Relaxed structures from a DFT study of these cases:
- interstitial F in Al3Sc (Pm-3m)
- a neutral Al vacancy in Al3Sc (Pm-3m)
- F trapped at a vacancy of Al in Al3Sc (Pm-3m)
- a neutral Sc vacancy in Al3Sc (Pm-3m)
- F trapped at a vacancy of Sc in Al3Sc (Pm-3m)
- F migration by the interstitial mechanism in Al3Sc (Pm-3m)

They can include metastable forms, forms that only their symmetry keeps from distorting, and reference structures, such as a clean host or a free molecule. Many lattices were held, and may come from another functional. Learned potentials proposed many of the starting structures, and made any amorphous part.

A supercell (81 Al, 1 F and 27 Sc atoms), relaxed in r2SCAN:
109
Lattice="12.2605 0 0 0 12.2605 0 0 0 12.2605" pbc="T T T"
Al 6.131 2.042 0.005
Sc 4.076 4.076 0.011
Al 2.042 6.131 0.005
Al 6.126 6.126 0.008
Al 6.152 0.003 2.038
Al 10.233 0.008 2.033
Al 8.194 2.048 2.04
Al 12.046 2.136 1.951
Al 6.131 4.082 2.046
Al 10.19 4.14 2.034
Al 4.083 6.131 2.046
Al 8.166 6.136 2.041
Al 0.003 6.152 2.038
Al 2.048 8.194 2.04
Al 6.136 8.166 2.041
Al 10.214 8.173 2.04
Al 0.008 10.232 2.033
Al 4.141 10.19 2.034
Al 8.173 10.214 2.04
Al 2.136 12.046 1.952
Al 4.102 2.03 2.058
Al 2.03 4.103 2.058
F 1.196 1.198 2.892
Sc 8.187 -0.001 4.088
Al 6.152 2.05 4.085
Al 10.233 2.054 4.08
Sc 4.1 4.1 4.09
Sc 8.179 4.093 4.091
Sc 12.245 4.151 4.104
Al 6.136 6.136 4.09
Al 10.214 6.145 4.092
Al 2.05 6.152 4.085
Sc 0 8.187 4.088
Sc 4.094 8.179 4.091
Sc 8.173 8.173 4.085
Al 2.055 10.233 4.08
Al 6.145 10.214 4.092
Al 10.198 10.198 4.102
Sc 4.152 12.245 4.104
Sc 12.181 12.181 4.167
Al 2.137 2.136 4.303
Al 2.054 0.008 6.116
Al 8.173 2.047 6.134
Al 0.008 2.054 6.116
Al 6.136 4.093 6.137
Al 10.215 4.095 6.133
Al 4.093 6.135 6.137
Al 8.176 6.136 6.135
Al 12.256 6.146 6.134
Al 2.047 8.173 6.134
Al 6.136 8.176 6.135
Al 10.209 8.17 6.139
Al 4.095 10.215 6.133
Al 8.17 10.208 6.139
Al 6.146 12.256 6.134
Al 4.141 2.053 6.159
Al 2.054 4.14 6.159
Al 12.246 10.198 6.15
Al 10.198 12.246 6.15
Sc 0 -0.001 8.162
Sc 8.173 0.002 8.176
Al 2.048 2.048 8.155
Al 6.137 2.046 8.182
Al 10.214 2.047 8.175
Sc 4.097 4.096 8.188
Sc 8.175 4.089 8.174
Sc 12.257 4.094 8.17
Al 2.046 6.136 8.182
Al 6.131 6.13 8.177
Al 10.213 6.136 8.172
Sc 0.002 8.173 8.176
Sc 4.089 8.175 8.174
Sc 8.166 8.166 8.183
Al 2.047 10.214 8.175
Al 6.136 10.213 8.172
Al 10.209 10.208 8.178
Sc 4.094 12.257 8.17
Al 2.051 0.003 10.197
Al 4.083 2.042 10.217
Al 8.166 2.046 10.212
Al 0.003 2.05 10.196
Al 2.042 4.083 10.217
Al 6.126 4.08 10.222
Al 10.212 4.093 10.213
Al 4.08 6.126 10.222
Al 8.171 6.13 10.218
Al 12.258 6.136 10.213
Al 2.047 8.166 10.212
Al 6.131 8.171 10.218
Al 10.213 8.176 10.212
Al 4.093 10.211 10.213
Al 8.176 10.213 10.212
Al 12.256 10.214 10.203
Al 6.136 12.258 10.213
Al 10.214 12.256 10.203
Al 2.03 2.03 12.246
Al 10.19 2.054 12.207
Sc 12.258 4.1 12.249
Al 2.054 10.19 12.208
Sc 12.245 12.245 12.196
Sc 4.1 12.258 12.249
Sc 8.161 4.096 12.252
Al 10.212 6.135 12.255
Sc 4.097 8.161 12.252
Sc 8.175 8.175 12.259
Sc 12.257 8.179 12.255
Al 6.135 10.211 12.255
Al 10.215 10.215 12.253
Sc 8.179 12.257 12.255

A supercell (81 Al, 1 F and 27 Sc atoms), relaxed in r2SCAN:
109
Lattice="12.2605 0 0 0 12.2605 0 0 0 12.2605" pbc="T T T"
Al 2.043 6.133 0.006
Sc 8.174 8.174 -0.001
F 2.042 0.809 0.809
Al 8.174 2.047 2.047
Al 2.043 4.052 2.023
Al 0.006 6.127 2.046
Al 4.081 6.127 2.046
Al 8.173 6.134 2.044
Al 2.043 8.177 2.046
Al 6.135 8.166 2.044
Al 10.212 8.166 2.044
Al 4.093 10.208 2.041
Al 8.174 10.214 2.045
Al 12.255 10.207 2.041
Al 4.217 2.093 2.094
Al 12.13 2.094 2.094
Al 6.148 4.103 2.053
Al 10.199 4.103 2.053
Al 6.142 12.259 2.05
Al 10.205 12.259 2.05
Al 2.043 12.002 2.284
Al 2.043 2.023 4.052
Al 6.148 2.053 4.102
Al 10.199 2.053 4.103
Sc 0.001 4.096 4.096
Sc 4.085 4.096 4.096
Sc 8.174 4.098 4.098
Al 2.043 6.129 4.082
Al 6.133 6.129 4.087
Al 10.214 6.129 4.087
Sc 4.097 8.163 4.091
Sc 8.174 8.17 4.088
Sc 12.25 8.163 4.091
Al 6.134 10.209 4.085
Al 10.213 10.209 4.085
Sc 4.112 12.251 4.11
Sc 8.174 12.254 4.091
Sc 12.236 12.251 4.11
Al 2.043 10.16 4.186
Al 2.043 0.006 6.133
Al 0.006 2.046 6.127
Al 4.081 2.047 6.127
Al 8.173 2.044 6.134
Al 2.043 4.082 6.129
Al 6.133 4.087 6.129
Al 10.214 4.087 6.129
Al 4.09 6.132 6.132
Al 8.173 6.131 6.131
Al 12.256 6.132 6.132
Al 2.043 8.155 6.14
Al 6.133 8.172 6.134
Al 10.214 8.172 6.134
Al 4.095 10.209 6.139
Al 8.174 10.213 6.134
Al 12.252 10.209 6.139
Al 6.139 12.256 6.134
Al 10.208 12.257 6.134
Sc 8.174 0 8.174
Al 2.043 2.046 8.177
Al 6.135 2.044 8.166
Al 10.212 2.044 8.166
Sc 4.097 4.091 8.163
Sc 8.174 4.088 8.17
Sc 12.25 4.091 8.163
Al 2.043 6.14 8.155
Al 6.133 6.134 8.172
Al 10.214 6.134 8.172
Sc 4.087 8.177 8.177
Sc 8.174 8.172 8.171
Sc 12.259 8.177 8.177
Al 2.043 10.217 8.172
Al 6.137 10.213 8.177
Al 10.21 10.213 8.177
Sc 4.097 12.258 8.16
Sc 12.25 12.258 8.16
Al 4.092 2.041 10.206
Al 8.173 2.045 10.214
Al 12.255 2.041 10.207
Al 6.134 4.085 10.209
Al 10.213 4.085 10.209
Al 2.043 4.186 10.16
Al 4.095 6.139 10.209
Al 8.174 6.134 10.213
Al 12.252 6.139 10.209
Al 2.043 8.172 10.217
Al 6.137 8.177 10.213
Al 10.21 8.177 10.213
Al 4.101 10.22 10.22
Al 8.174 10.213 10.213
Al 12.246 10.22 10.22
Al 2.043 12.25 10.17
Al 6.133 12.257 10.216
Al 10.215 12.257 10.216
Al 2.043 2.284 12.003
Al 6.142 2.05 12.258
Al 10.205 2.051 12.258
Sc 4.112 4.11 12.251
Sc 8.174 4.091 12.254
Sc 12.236 4.11 12.251
Al 6.139 6.134 12.257
Al 10.208 6.134 12.257
Sc 4.097 8.16 12.258
Sc 12.25 8.16 12.258
Al 2.043 10.171 12.251
Al 6.133 10.216 12.257
Al 10.215 10.216 12.257
Sc 4.133 12.256 12.254
Sc 8.174 12.259 12.258
Sc 12.215 12.255 12.254

A supercell (80 Al, 1 F and 27 Sc atoms), relaxed in r2SCAN:
108
Lattice="12.2605 0 0 0 12.2605 0 0 0 12.2605" pbc="T T T"
Sc 8.174 0.009 0.001
Sc 4.105 4.092 0.004
Sc 8.174 4.08 0
Sc 12.242 4.092 0.005
Al 2.043 6.082 0.002
Sc 8.174 8.178 -0.001
Al 6.121 10.223 0.001
Al 10.226 10.224 0.001
F 2.049 0.936 0.655
Al 6.128 -0.001 2.038
Al 8.174 2.049 2.048
Al 2.043 4.038 2.03
Al 0.004 6.123 2.045
Al 4.082 6.123 2.046
Al 8.173 6.137 2.046
Al 2.043 8.168 2.037
Al 6.132 8.172 2.043
Al 10.215 8.172 2.043
Al 0.02 10.228 2.023
Al 4.067 10.228 2.024
Al 8.173 10.222 2.042
Al 10.219 12.259 2.038
Al 4.181 2.094 2.096
Al 12.166 2.094 2.096
Al 6.142 4.105 2.055
Al 10.205 4.105 2.055
Al 2.042 12.179 2.153
Sc 4.095 0.002 4.089
Sc 8.174 -0.001 4.088
Sc 12.252 0.002 4.089
Al 2.043 2.047 4.07
Al 6.138 2.056 4.093
Al 10.208 2.056 4.093
Sc 0 4.103 4.103
Sc 4.086 4.102 4.103
Sc 8.174 4.096 4.099
Al 2.043 6.129 4.071
Al 6.132 6.134 4.088
Al 10.215 6.135 4.088
Sc 4.09 8.176 4.085
Sc 8.174 8.182 4.085
Sc 12.256 8.176 4.085
Al 2.044 10.2 4.118
Al 6.128 10.221 4.077
Al 10.219 10.221 4.077
Al 2.043 0.01 6.119
Al 6.13 0.005 6.13
Al 10.217 0.005 6.129
Al 0.006 2.047 6.125
Al 4.08 2.047 6.125
Al 8.173 2.048 6.138
Al 2.043 4.09 6.133
Al 6.128 4.088 6.136
Al 10.219 4.088 6.136
Al 0 6.131 6.135
Al 4.086 6.131 6.135
Al 8.173 6.135 6.134
Al 2.043 8.165 6.132
Al 6.13 8.177 6.131
Al 10.216 8.178 6.132
Al 0.001 10.217 6.132
Al 4.085 10.217 6.132
Al 8.174 10.22 6.13
Al 2.043 2.045 8.148
Sc 8.174 0.001 8.174
Al 6.122 2.046 8.19
Al 10.225 2.045 8.19
Sc 0.001 4.085 8.172
Sc 4.085 4.085 8.172
Sc 8.174 4.085 8.176
Al 2.043 6.117 8.189
Al 6.13 6.128 8.181
Al 10.217 6.128 8.181
Sc 4.088 8.168 8.175
Sc 8.174 8.179 8.18
Sc 12.259 8.169 8.174
Al 2.043 10.215 8.174
Al 6.129 10.219 8.178
Al 10.218 10.219 8.178
Sc 4.091 12.259 8.157
Sc 12.256 12.259 8.158
Al 2.044 12.216 10.149
Al 6.123 -0.001 10.219
Al 0.03 2.042 10.218
Al 4.058 2.041 10.218
Al 8.173 2.043 10.217
Al 2.043 4.037 10.243
Al 6.127 4.085 10.217
Al 10.22 4.085 10.218
Al 0.001 6.117 10.22
Al 4.085 6.117 10.22
Al 8.174 6.128 10.22
Al 2.043 8.166 10.218
Al 6.131 8.17 10.216
Al 10.216 8.17 10.216
Al 4.098 10.214 10.218
Al 8.173 10.224 10.219
Al 12.248 10.215 10.219
Al 10.223 12.259 10.219
Al 2.044 10.172 12.237
Sc 0.02 0.017 12.255
Sc 4.066 0.014 12.257
Al 6.1 2.044 12.255
Al 10.247 2.044 12.255
Al 6.139 6.129 12.259
Al 10.209 6.129 12.259
Sc 4.092 8.149 12.258
Sc 12.256 8.15 12.258

A supercell (80 Al, 1 F and 27 Sc atoms), relaxed in r2SCAN:
108
Lattice="12.2605 0 0 0 12.2605 0 0 0 12.2605" pbc="T T T"
Sc 8.167 0.007 -0.001
Sc 8.173 4.086 -0.001
Sc 12.254 4.093 0.006
Al 2.039 6.113 -0.001
Al 10.214 6.134 0.001
Sc 0.001 8.175 -0.001
Sc 8.174 8.174 -0.001
F 2.774 1.307 0.985
Al 6.106 0.015 2.038
Al 10.198 0 2.047
Al 8.16 2.049 2.045
Al 12.237 2.055 2.042
Al 2.032 4.108 2.042
Al 6.14 4.11 2.046
Al 10.216 4.09 2.046
Al 4.087 6.149 2.047
Al 8.176 6.135 2.048
Al 12.259 6.131 2.046
Al 2.038 8.188 2.044
Al 6.132 8.173 2.046
Al 10.213 8.171 2.047
Al 4.072 10.242 2.037
Al 8.174 10.216 2.046
Al 12.237 10.208 2.045
Al 4.156 2.078 2.07
Al 2.01 12.188 2.072
Sc 8.163 -0.001 4.089
Sc 12.258 0.004 4.079
Al 2.049 2.038 4.091
Al 10.216 2.045 4.074
Al 6.138 2.055 4.102
Sc 0.003 4.084 4.092
Sc 4.082 4.089 4.08
Sc 8.18 4.094 4.093
Al 2.043 6.131 4.074
Al 6.13 6.132 4.088
Al 10.219 6.129 4.082
Sc 4.088 8.185 4.089
Sc 8.17 8.178 4.088
Sc 12.254 8.169 4.093
Al 2.034 10.21 4.101
Al 6.128 10.22 4.084
Al 10.216 10.218 4.088
Sc 4.093 12.256 4.119
Al 2.039 0.006 6.134
Al 6.128 0.003 6.138
Al 10.22 0.003 6.13
Al 0.004 2.041 6.13
Al 4.081 2.049 6.134
Al 8.178 2.047 6.133
Al 2.046 4.083 6.13
Al 6.128 4.087 6.132
Al 10.225 4.079 6.133
Al 0.009 6.123 6.134
Al 4.084 6.128 6.13
Al 8.174 6.13 6.13
Al 2.04 8.17 6.132
Al 6.132 8.177 6.13
Al 10.218 8.174 6.13
Al 0.001 10.22 6.132
Al 4.084 10.22 6.137
Al 8.171 10.216 6.13
Sc -0.001 0 8.171
Sc 4.085 0.002 8.177
Sc 8.178 0.002 8.169
Al 2.044 2.044 8.161
Al 6.126 2.048 8.188
Al 10.229 2.044 8.189
Sc 0.006 4.08 8.179
Sc 4.087 4.088 8.172
Sc 8.18 4.086 8.174
Al 2.043 6.119 8.19
Al 6.132 6.129 8.177
Al 10.224 6.124 8.181
Sc 0.001 8.169 8.174
Sc 4.085 8.171 8.169
Sc 8.178 8.171 8.172
Al 2.04 10.222 8.189
Al 6.132 10.216 8.169
Al 10.219 10.216 8.177
Al 2.034 0.011 10.225
Al 0.035 2.034 10.245
Al 8.174 2.046 10.214
Al 4.076 2.053 10.225
Al 2.052 4.051 10.245
Al 6.134 4.098 10.212
Al 10.226 4.087 10.221
Al 0 6.122 10.221
Al 4.088 6.133 10.215
Al 8.178 6.13 10.216
Al 2.041 8.174 10.215
Al 6.132 8.171 10.211
Al 10.217 8.169 10.215
Al 4.099 10.2 10.199
Al 8.176 10.215 10.211
Al 12.25 10.214 10.212
Al 6.148 12.249 10.199
Al 10.215 12.259 10.215
Sc 4.14 12.208 12.199
Al 10.233 2.048 12.259
Al 6.093 2.058 12.257
Sc 4.115 4.149 12.255
Al 6.141 6.147 12.254
Sc 4.08 8.18 12.259
Al 6.142 10.206 12.257
Al 10.201 10.207 12.254
Al 2.029 10.255 12.257
Sc 12.196 12.232 12.254

A supercell (81 Al, 1 F and 26 Sc atoms), relaxed in r2SCAN:
108
Lattice="12.2605 0 0 0 12.2605 0 0 0 12.2605" pbc="T T T"
Al 2.022 2.004 0.001
Al 10.282 1.976 0.008
Sc 0.002 4.093 0.002
Sc 8.175 4.083 0
Al 2.048 6.122 0
Al 6.137 10.211 0
Al 10.254 10.236 0.001
Sc 8.165 12.257 0.002
F 0.924 11.328 0.927
Al 0 2.004 2.022
Al 8.182 2.034 2.038
Al 4.109 2.057 2.037
Al 2.037 4.076 2.037
Al 6.132 4.093 2.042
Al 10.225 4.077 2.038
Al 0 6.122 2.048
Al 4.076 6.139 2.037
Al 8.165 6.127 2.042
Al 10.201 8.149 2.036
Al 2.011 8.209 2.011
Al 6.119 8.183 2.037
Al 4.049 10.248 2.01
Al 8.183 10.222 2.037
Al 6.137 12.259 2.048
Al 10.254 12.258 2.022
Al 2.05 0.15 2.05
Al 12.106 10.206 2.053
Al 2.01 10.248 4.049
Sc 4.088 0.009 4.088
Sc 8.164 0.004 4.097
Al 10.216 2.043 4.093
Al 2.037 2.057 4.109
Al 6.129 2.051 4.085
Sc 4.082 4.097 4.082
Sc 8.178 4.082 4.079
Sc 12.255 4.094 4.097
Al 2.037 6.139 4.076
Al 6.123 6.136 4.079
Al 10.208 6.13 4.085
Sc 4.065 8.194 4.065
Sc 8.162 8.177 4.082
Sc 12.25 8.171 4.088
Al 6.119 10.222 4.076
Al 10.201 10.223 4.11
Sc 12.24 0.018 4.151
Al 6.132 0.006 6.132
Al 10.209 0.004 6.146
Al 8.177 2.046 6.136
Al 12.255 2.05 6.146
Al 4.085 2.051 6.128
Al 2.042 4.093 6.132
Al 6.127 4.09 6.127
Al 10.213 4.082 6.136
Al 4.079 6.136 6.123
Al 8.169 6.132 6.127
Al 12.253 6.127 6.132
Al 2.037 8.183 6.119
Al 6.123 8.18 6.123
Al 10.208 8.174 6.129
Al 0 10.211 6.137
Al 4.076 10.222 6.119
Al 8.166 10.217 6.132
Al 2.048 12.259 6.137
Sc 4.097 0.004 8.164
Al 2.038 2.034 8.182
Al 6.136 2.046 8.177
Al 10.229 2.03 8.194
Sc 0 4.083 8.175
Sc 4.079 4.082 8.177
Sc 8.182 4.077 8.182
Al 2.042 6.127 8.166
Al 6.127 6.132 8.169
Al 10.213 6.123 8.177
Sc 4.082 8.177 8.162
Sc 8.178 8.18 8.177
Sc 12.255 8.162 8.165
Al 2.037 10.222 8.183
Al 6.132 10.217 8.166
Al 10.226 10.221 8.182
Sc 0.002 12.257 8.166
Sc 8.175 12.259 8.175
Al 6.146 0.004 10.209
Al 4.093 2.043 10.216
Al 8.194 2.03 10.229
Al 2.038 4.076 10.225
Al 6.136 4.082 10.213
Al 10.229 4.065 10.229
Al 4.085 6.13 10.208
Al 8.177 6.123 10.213
Al 12.255 6.112 10.209
Al 2.037 8.149 10.201
Al 6.129 8.174 10.208
Al 10.216 8.166 10.216
Al 4.11 10.223 10.201
Al 8.182 10.221 10.225
Al 0.009 1.975 10.284
Al 0 10.236 10.254
Al 2.022 12.258 10.254
Al 10.282 12.251 10.282
Al 2.052 10.208 12.107
Sc 4.151 0.018 12.24
Sc 12.24 8.108 12.24
Sc 4.088 8.171 12.25
Al 6.146 2.05 12.255
Sc 4.097 4.094 12.255
Al 6.132 6.127 12.253
Al 10.209 6.112 12.255
Sc 8.164 8.162 12.255
